Relaxed structures: BaMgAg2V2O8

A uniaxial stress strained BaMgAg2V2O8 along [1-100]. Positive strain is tensile. The atoms and the rest of the lattice relaxed, so that the only stress is the imposed one.

BaMgAg2V2O8 (P-3), relaxed in HSE12s:
{"group": "P-3", "cell": {"a": 5.504, "c": 7.213}, "sites": [["Ag", "2d", "1/3", "2/3", 0.316], ["Ba", "1a", 0, 0, 0], ["Mg", "1b", 0, 0, 0.5], ["O", "2d", "1/3", "2/3", 0.979], ["O", "6g", 0.0983, 0.3361, 0.677], ["V", "2d", "1/3", "2/3", 0.7501]]}

BaMgAg2V2O8 (P-3), +0.75% uniaxial strain along [1-100], relaxed in HSE06:
{"group": "P-1", "cell": {"a": 5.503, "b": 5.546, "c": 7.247, "alpha": 89.9, "beta": 89.96, "gamma": 60.26}, "sites": [["Ag", "2i", 0.333, 0.3323, 0.3146], ["Ba", "1a", 0, 0, 0], ["Mg", "1b", 0, 0, 0.5], ["O", "2i", 0.0935, 0.2412, 0.6765], ["O", "2i", 0.2395, 0.6646, 0.678], ["O", "2i", 0.3343, 0.3305, 0.9783], ["O", "2i", 0.3369, 0.9033, 0.3242], ["V", "2i", 0.3326, 0.334, 0.7492]]}

BaMgAg2V2O8 (P-3), +0.75% uniaxial strain along [1-100], relaxed in PBEsol:
{"group": "P-1", "cell": {"a": 5.446, "b": 5.491, "c": 7.19, "alpha": 90.13, "beta": 90.02, "gamma": 119.73}, "sites": [["Ag", "2i", 0.3349, 0.6673, 0.3121], ["Ba", "1a", 0, 0, 0], ["Mg", "1b", 0, 0, 0.5], ["O", "2i", 0.0812, 0.3307, 0.678], ["O", "2i", 0.2508, 0.9178, 0.6758], ["O", "2i", 0.3301, 0.2511, 0.3234], ["O", "2i", 0.3352, 0.6698, 0.9808], ["V", "2i", 0.3333, 0.6658, 0.7475]]}

BaMgAg2V2O8 (P-3), +0.75% uniaxial strain along [1-100], relaxed in r2SCAN:
{"group": "P-1", "cell": {"a": 5.491, "b": 5.535, "c": 7.2, "alpha": 90.09, "beta": 90.02, "gamma": 119.73}, "sites": [["Ag", "2i", 0.3348, 0.6676, 0.3182], ["Ba", "1a", 0, 0, 0], ["Mg", "1b", 0, 0, 0.5], ["O", "2i", 0.0908, 0.3331, 0.6769], ["O", "2i", 0.2433, 0.9083, 0.6748], ["O", "2i", 0.3326, 0.2441, 0.3245], ["O", "2i", 0.335, 0.6694, 0.9821], ["V", "2i", 0.3332, 0.6658, 0.7491]]}

BaMgAg2V2O8 (P-3), +0.75% uniaxial strain along [1-100], relaxed in HSE12s:
{"group": "P-1", "cell": {"a": 5.487, "b": 5.531, "c": 7.197, "alpha": 89.91, "beta": 89.96, "gamma": 60.26}, "sites": [["Ag", "2i", 0.3332, 0.332, 0.3167], ["Ba", "1a", 0, 0, 0], ["Mg", "1b", 0, 0, 0.5], ["O", "2i", 0.0973, 0.2384, 0.6767], ["O", "2i", 0.2366, 0.6637, 0.6783], ["O", "2i", 0.3343, 0.3305, 0.9796], ["O", "2i", 0.3378, 0.8993, 0.324], ["V", "2i", 0.3326, 0.334, 0.7503]]}

BaMgAg2V2O8 (P-3), +1.5% uniaxial strain along [1-100], relaxed in HSE06:
{"group": "P-1", "cell": {"a": 5.486, "b": 5.573, "c": 7.232, "alpha": 90.13, "beta": 90.08, "gamma": 119.48}, "sites": [["Ag", "2i", 0.3359, 0.6686, 0.3152], ["Ba", "1a", 0, 0, 0], ["Mg", "1b", 0, 0, 0.5], ["O", "2i", 0.0972, 0.3357, 0.6793], ["O", "2i", 0.2397, 0.9013, 0.6749], ["O", "2i", 0.3342, 0.2416, 0.3237], ["O", "2i", 0.3371, 0.6726, 0.979], ["V", "2i", 0.3334, 0.6655, 0.7494]]}

BaMgAg2V2O8 (P-3), +1.5% uniaxial strain along [1-100], relaxed in PBEsol:
{"group": "P-1", "cell": {"a": 5.428, "b": 5.517, "c": 7.175, "alpha": 90.25, "beta": 90.03, "gamma": 119.45}, "sites": [["Ag", "2i", 0.3364, 0.6679, 0.3129], ["Ba", "1a", 0, 0, 0], ["Mg", "1b", 0, 0, 0.5], ["O", "2i", 0.0821, 0.3306, 0.6793], ["O", "2i", 0.2511, 0.916, 0.6749], ["O", "2i", 0.3293, 0.2518, 0.3237], ["O", "2i", 0.3372, 0.673, 0.9813], ["V", "2i", 0.3332, 0.6649, 0.7476]]}

BaMgAg2V2O8 (P-3), +1.5% uniaxial strain along [1-100], relaxed in r2SCAN:
{"group": "P-1", "cell": {"a": 5.473, "b": 5.562, "c": 7.185, "alpha": 90.17, "beta": 90.04, "gamma": 119.46}, "sites": [["Ag", "2i", 0.3362, 0.6684, 0.3188], ["Ba", "1a", 0, 0, 0], ["Mg", "1b", 0, 0, 0.5], ["O", "2i", 0.092, 0.3333, 0.678], ["O", "2i", 0.2432, 0.9064, 0.674], ["O", "2i", 0.3321, 0.2446, 0.3247], ["O", "2i", 0.3366, 0.6721, 0.9826], ["V", "2i", 0.3332, 0.665, 0.7492]]}

BaMgAg2V2O8 (P-3), +1.5% uniaxial strain along [1-100], relaxed in HSE12s:
{"group": "P-1", "cell": {"a": 5.47, "b": 5.558, "c": 7.183, "alpha": 90.12, "beta": 90.08, "gamma": 119.47}, "sites": [["Ag", "2i", 0.3361, 0.6691, 0.3172], ["Ba", "1a", 0, 0, 0], ["Mg", "1b", 0, 0, 0.5], ["O", "2i", 0.1012, 0.3366, 0.6797], ["O", "2i", 0.2366, 0.8973, 0.675], ["O", "2i", 0.3352, 0.2388, 0.3235], ["O", "2i", 0.3372, 0.6727, 0.9802], ["V", "2i", 0.3335, 0.6655, 0.7505]]}

BaMgAg2V2O8 (P-3), +2.25% uniaxial strain along [1-100], relaxed in HSE06:
{"group": "P-1", "cell": {"a": 5.47, "b": 5.6, "c": 7.217, "alpha": 90.2, "beta": 90.13, "gamma": 119.22}, "sites": [["Ag", "2i", 0.337, 0.6695, 0.3159], ["Ba", "1a", 0, 0, 0], ["Mg", "1b", 0, 0, 0.5], ["O", "2i", 0.0987, 0.3361, 0.6806], ["O", "2i", 0.2392, 0.8993, 0.674], ["O", "2i", 0.3337, 0.2419, 0.3239], ["O", "2i", 0.3391, 0.6756, 0.9796], ["V", "2i", 0.3336, 0.6651, 0.7496]]}

BaMgAg2V2O8 (P-3), +2.25% uniaxial strain along [1-100], relaxed in PBEsol:
{"group": "P-1", "cell": {"a": 5.409, "b": 5.543, "c": 7.16, "alpha": 90.37, "beta": 90.06, "gamma": 119.18}, "sites": [["Ag", "2i", 0.3378, 0.6685, 0.3136], ["Ba", "1a", 0, 0, 0], ["Mg", "1b", 0, 0, 0.5], ["O", "2i", 0.0832, 0.3308, 0.6804], ["O", "2i", 0.2513, 0.9142, 0.674], ["O", "2i", 0.3286, 0.2523, 0.3239], ["O", "2i", 0.3391, 0.6761, 0.9818], ["V", "2i", 0.3333, 0.6642, 0.7477]]}

BaMgAg2V2O8 (P-3), +2.25% uniaxial strain along [1-100], relaxed in r2SCAN:
{"group": "P-1", "cell": {"a": 5.456, "b": 5.588, "c": 7.17, "alpha": 90.23, "beta": 90.07, "gamma": 119.2}, "sites": [["Ag", "2i", 0.3375, 0.6693, 0.3194], ["Ba", "1a", 0, 0, 0], ["Mg", "1b", 0, 0, 0.5], ["O", "2i", 0.0932, 0.3335, 0.6792], ["O", "2i", 0.243, 0.9045, 0.6732], ["O", "2i", 0.3316, 0.2452, 0.3249], ["O", "2i", 0.3383, 0.6747, 0.9832], ["V", "2i", 0.3332, 0.6643, 0.7493]]}

BaMgAg2V2O8 (P-3), +2.25% uniaxial strain along [1-100], relaxed in HSE12s:
{"group": "P-1", "cell": {"a": 5.454, "b": 5.585, "c": 7.168, "alpha": 90.18, "beta": 90.13, "gamma": 119.22}, "sites": [["Ag", "2i", 0.3372, 0.6701, 0.3178], ["Ba", "1a", 0, 0, 0], ["Mg", "1b", 0, 0, 0.5], ["O", "2i", 0.1027, 0.337, 0.681], ["O", "2i", 0.2359, 0.8951, 0.6741], ["O", "2i", 0.3348, 0.2392, 0.3237], ["O", "2i", 0.3392, 0.6757, 0.9809], ["V", "2i", 0.3336, 0.6651, 0.7507]]}

BaMgAg2V2O8 (P-3), +2.25% uniaxial strain along [1-100], other dimensions held, relaxed in HSE06:
{"group": "P-1", "cell": {"a": 5.519, "b": 5.613, "c": 7.263, "alpha": 90.0, "beta": 90.0, "gamma": 119.45}, "sites": [["Ag", "2i", 0.3358, 0.6684, 0.3136], ["Ba", "1a", 0, 0, 0], ["Mg", "1b", 0, 0, 0.5], ["O", "2i", 0.0992, 0.3377, 0.6793], ["O", "2i", 0.2396, 0.9002, 0.6746], ["O", "2i", 0.3351, 0.241, 0.3237], ["O", "2i", 0.3365, 0.6725, 0.9775], ["V", "2i", 0.3335, 0.6658, 0.7488]]}

BaMgAg2V2O8 (P-3), +2.25% uniaxial strain along [1-100], other dimensions held, relaxed in PBEsol:
{"group": "P-1", "cell": {"a": 5.466, "b": 5.558, "c": 7.205, "alpha": 90.0, "beta": 90.0, "gamma": 119.45}, "sites": [["Ag", "2i", 0.3363, 0.6679, 0.311], ["Ba", "1a", 0, 0, 0], ["Mg", "1b", 0, 0, 0.5], ["O", "2i", 0.0839, 0.333, 0.6788], ["O", "2i", 0.2515, 0.9154, 0.6747], ["O", "2i", 0.3306, 0.2518, 0.3235], ["O", "2i", 0.3359, 0.6715, 0.9798], ["V", "2i", 0.3332, 0.6651, 0.747]]}

BaMgAg2V2O8 (P-3), +2.25% uniaxial strain along [1-100], other dimensions held, relaxed in r2SCAN:
{"group": "P-1", "cell": {"a": 5.509, "b": 5.602, "c": 7.214, "alpha": 90.0, "beta": 90.0, "gamma": 119.45}, "sites": [["Ag", "2i", 0.3361, 0.6684, 0.317], ["Ba", "1a", 0, 0, 0], ["Mg", "1b", 0, 0, 0.5], ["O", "2i", 0.0937, 0.3353, 0.6779], ["O", "2i", 0.2433, 0.9055, 0.6738], ["O", "2i", 0.3332, 0.2444, 0.3246], ["O", "2i", 0.3359, 0.6714, 0.9812], ["V", "2i", 0.3332, 0.6652, 0.7485]]}

BaMgAg2V2O8 (P-3), +2.25% uniaxial strain along [1-100], other dimensions held, relaxed in HSE12s:
{"group": "P-1", "cell": {"a": 5.504, "b": 5.598, "c": 7.211, "alpha": 90.0, "beta": 90.0, "gamma": 119.45}, "sites": [["Ag", "2i", 0.3359, 0.6687, 0.3156], ["Ba", "1a", 0, 0, 0], ["Mg", "1b", 0, 0, 0.5], ["O", "2i", 0.1032, 0.3386, 0.6798], ["O", "2i", 0.2363, 0.896, 0.6749], ["O", "2i", 0.3361, 0.238, 0.3235], ["O", "2i", 0.3367, 0.6726, 0.9789], ["V", "2i", 0.3335, 0.6658, 0.75]]}
